Relaxed structures: I4/mmm Ba2PbO4(001) on P4/nmm BiOCl(001)

4 cells of Ba2PbO4(001) on 5 of BiOCl(001), with [100] along [120]; the film is strained by +1.0% and +1.0% in the plane and −0.5% along its normal. The learned potential PET-MAD placed the film on the substrate, for up to three pairs of terminations. DFT then relaxed up to 6 Å on each side of the interface, with the rest of the substrate held and the rest of the film rigid, and the same atoms of each slab alone.

The interface (24 Ba, 30 Bi, 30 Cl, 78 O and 12 Pb atoms), relaxed in r2SCAN+rVV10:
174
Lattice="3.8929 7.7858 0 -7.7858 3.8929 0 0 0 53.76" pbc="T T F"
Cl -5.84 3.897 6.784
Cl -1.947 3.897 6.784
Cl 1.946 3.897 6.784
Cl -1.947 7.79 6.784
Cl 1.946 7.79 6.784
Bi -0.005 1.946 8.16
Bi -3.898 5.839 8.16
Bi -0.005 5.839 8.16
Bi -3.898 9.732 8.16
Bi -0.005 9.732 8.16
O -0.001 0.004 9.414
O -1.948 1.949 9.412
O -3.894 3.897 9.414
O -0.001 3.897 9.414
O -5.841 5.842 9.412
O -1.948 5.842 9.412
O 1.945 5.842 9.412
O -3.894 7.79 9.414
O -0.001 7.79 9.414
O -1.948 9.735 9.412
Bi -5.841 3.898 10.662
Bi -1.949 3.898 10.662
Bi 1.944 3.898 10.662
Bi -1.949 7.79 10.662
Bi 1.944 7.79 10.662
Cl -3.893 1.946 12.002
Cl 0 1.947 12.002
Cl -3.893 5.839 12.002
Cl 0 5.839 12.002
Cl -3.893 9.732 12.002
Cl -5.839 3.893 14.177
Cl -1.947 3.893 14.177
Cl 1.947 3.893 14.177
Cl -1.947 7.786 14.177
Cl 1.947 7.786 14.177
Bi -3.893 1.946 15.507
Bi 0 1.947 15.507
Bi -3.893 5.839 15.507
Bi 0 5.839 15.507
Bi -3.893 9.732 15.507
O 0 0 16.765
O -1.947 1.946 16.765
O -3.893 3.893 16.765
O 0 3.893 16.765
O -5.839 5.839 16.765
O -1.947 5.839 16.765
O 1.947 5.839 16.765
O -3.893 7.786 16.765
O 0 7.786 16.765
O -1.946 9.732 16.765
Bi -5.839 3.893 18.023
Bi -1.947 3.893 18.023
Bi 1.947 3.893 18.023
Bi -1.947 7.786 18.023
Bi 1.947 7.786 18.023
Cl -3.893 1.946 19.354
Cl 0 1.947 19.354
Cl -3.893 5.839 19.354
Cl 0 5.839 19.354
Cl -3.893 9.732 19.354
Cl -5.839 3.893 21.529
Cl -1.947 3.893 21.529
Cl 1.947 3.893 21.529
Cl -1.947 7.786 21.529
Cl 1.947 7.786 21.529
Bi -3.875 1.949 22.854
Bi 0 1.948 22.884
Bi -3.907 5.836 22.856
Bi 0.002 5.821 22.858
Bi -3.895 9.744 22.852
O -1.953 1.954 24.121
O -3.889 3.892 24.116
O 0.007 3.901 24.126
O -5.831 5.834 24.117
O -1.942 5.837 24.115
O 1.945 5.838 24.116
O -3.891 7.779 24.108
O 0 7.787 24.109
O 3.886 7.778 24.112
O -1.949 9.728 24.102
Bi -1.944 7.788 25.324
Bi -5.829 3.876 25.366
Bi -1.955 3.908 25.38
Bi -5.819 7.794 25.379
Bi 1.933 7.773 25.369
Cl 0.011 1.936 26.669
Cl -3.948 1.992 26.732
Cl -3.858 5.778 26.746
Cl -3.94 9.692 26.71
Cl 0.059 5.888 26.758
O -1.192 4.509 29.586
O -4.787 7.254 29.584
O 1.175 9.039 29.612
O -3.085 10.493 29.612
Ba -3.778 3.816 29.801
Ba 2.052 5.863 29.802
Ba -2.132 7.909 29.802
Ba -0.134 2.031 29.868
O -5.831 4.909 31.427
O -0.038 6.834 31.373
O -2.948 5.9 31.608
O -0.993 9.746 31.631
O 0.934 3.934 31.725
Pb -1.014 4.899 31.671
Pb -4.896 6.867 31.674
Pb 0.95 8.774 31.702
Pb -2.926 10.752 31.706
O 2.905 7.811 31.758
O -1.99 2.95 31.997
O -3.904 8.804 31.954
Ba 0.061 1.951 33.595
Ba -3.984 3.986 33.586
Ba 1.833 5.898 33.586
Ba -1.904 7.779 33.587
O -0.931 5.139 33.816
O -4.975 6.646 33.82
O 0.801 8.545 33.83
O -2.781 10.957 33.834
O -0.025 1.982 36.118
O -3.918 3.929 36.118
O 1.921 5.875 36.118
O -1.972 7.822 36.118
Ba -0.998 4.904 36.369
Ba -4.891 6.85 36.369
Ba 0.948 8.797 36.369
Ba -2.945 10.743 36.369
Pb -0.025 1.983 38.269
O -1.971 2.958 38.269
Pb -3.918 3.93 38.269
O 0.947 3.93 38.27
O -5.864 4.905 38.269
O -2.946 5.877 38.27
Pb 1.922 5.876 38.269
O -0.024 6.851 38.269
Pb -1.971 7.823 38.269
O 2.894 7.823 38.27
O -3.917 8.798 38.269
O -0.999 9.77 38.27
Ba -0.998 4.905 40.168
Ba -4.891 6.851 40.168
Ba 0.948 8.797 40.168
Ba -2.944 10.744 40.168
O -0.026 1.983 40.421
O -3.918 3.929 40.421
O 1.921 5.876 40.421
O -1.972 7.822 40.421
O -0.999 4.909 42.708
O -4.892 6.855 42.708
O 0.947 8.802 42.708
O -2.946 10.748 42.708
Ba -0.032 1.981 42.947
Ba -3.925 3.928 42.947
Ba 1.915 5.874 42.947
Ba -1.978 7.821 42.947
O -1.979 2.963 44.865
O 0.943 3.927 44.862
O -5.872 4.909 44.865
Pb -1 4.907 44.854
O -2.95 5.873 44.862
Pb -4.892 6.853 44.854
O -0.032 6.856 44.865
O 2.889 7.82 44.862
O -3.925 8.802 44.865
Pb 0.947 8.799 44.854
O -1.004 9.766 44.862
Pb -2.946 10.746 44.854
Ba -0.024 1.985 46.737
Ba -3.917 3.932 46.737
Ba 1.923 5.878 46.737
Ba -1.97 7.824 46.737
O -1.002 4.904 46.972
O -4.894 6.851 46.972
O 0.945 8.797 46.972
O -2.948 10.744 46.972

The strained slab of I4/mmm Ba2PbO4(001) alone (24 Ba, 48 O and 12 Pb atoms), relaxed in r2SCAN+rVV10:
84
Lattice="3.8929 7.7858 0 -7.7858 3.8929 0 0 0 30.72" pbc="T T F"
O -1.162 4.557 6.674
O -4.723 7.189 6.675
O 1.123 9.136 6.674
O -3.119 10.395 6.674
Ba -0.164 2.054 6.887
Ba -3.766 3.855 6.887
Ba 2.066 5.799 6.886
Ba -2.115 7.895 6.888
O -5.859 4.897 8.452
O -0.019 6.845 8.454
O -2.941 5.876 8.744
O -0.999 9.762 8.744
O 0.949 3.922 8.754
Pb -0.994 4.904 8.761
Pb -4.891 6.842 8.761
O 2.898 7.823 8.754
Pb 0.949 8.79 8.759
Pb -2.942 10.742 8.759
O -1.973 2.956 9.059
O -3.919 8.793 9.061
Ba 0.053 1.942 10.662
Ba -3.993 3.963 10.662
Ba 1.847 5.913 10.661
Ba -1.894 7.783 10.662
O -0.88 5.137 10.896
O -5.005 6.608 10.896
O 0.831 8.562 10.896
O -2.823 10.972 10.896
O -0.022 1.978 13.19
O -3.915 3.925 13.19
O 1.925 5.871 13.19
O -1.968 7.818 13.19
Ba -0.995 4.9 13.441
Ba -4.888 6.846 13.441
Ba 0.952 8.793 13.441
Ba -2.941 10.739 13.441
Pb -0.021 1.98 15.341
O -1.967 2.954 15.341
Pb -3.914 3.926 15.341
O 0.951 3.927 15.342
O -5.86 4.901 15.341
O -2.942 5.873 15.342
Pb 1.925 5.872 15.341
O -0.021 6.847 15.341
Pb -1.968 7.819 15.341
O 2.898 7.819 15.342
O -3.914 8.794 15.341
O -0.995 9.766 15.342
Ba -0.994 4.901 17.24
Ba -4.887 6.847 17.24
Ba 0.952 8.794 17.24
Ba -2.941 10.74 17.24
O -0.022 1.979 17.494
O -3.915 3.925 17.494
O 1.925 5.872 17.494
O -1.968 7.818 17.494
O -0.995 4.905 19.78
O -4.888 6.851 19.78
O 0.951 8.798 19.78
O -2.942 10.744 19.78
Ba -0.028 1.978 20.019
Ba -3.921 3.924 20.019
Ba 1.918 5.87 20.019
Ba -1.975 7.817 20.019
O -1.975 2.959 21.938
O 0.947 3.923 21.934
O -5.868 4.905 21.938
Pb -0.996 4.903 21.926
O -2.946 5.87 21.934
Pb -4.889 6.849 21.926
O -0.029 6.852 21.938
O 2.893 7.816 21.934
O -3.922 8.798 21.938
Pb 0.951 8.796 21.926
O -1 9.762 21.934
Pb -2.942 10.742 21.926
Ba -0.02 1.981 23.809
Ba -3.913 3.928 23.809
Ba 1.926 5.874 23.809
Ba -1.967 7.821 23.809
O -0.998 4.901 24.044
O -4.891 6.847 24.044
O 0.949 8.794 24.044
O -2.944 10.74 24.044
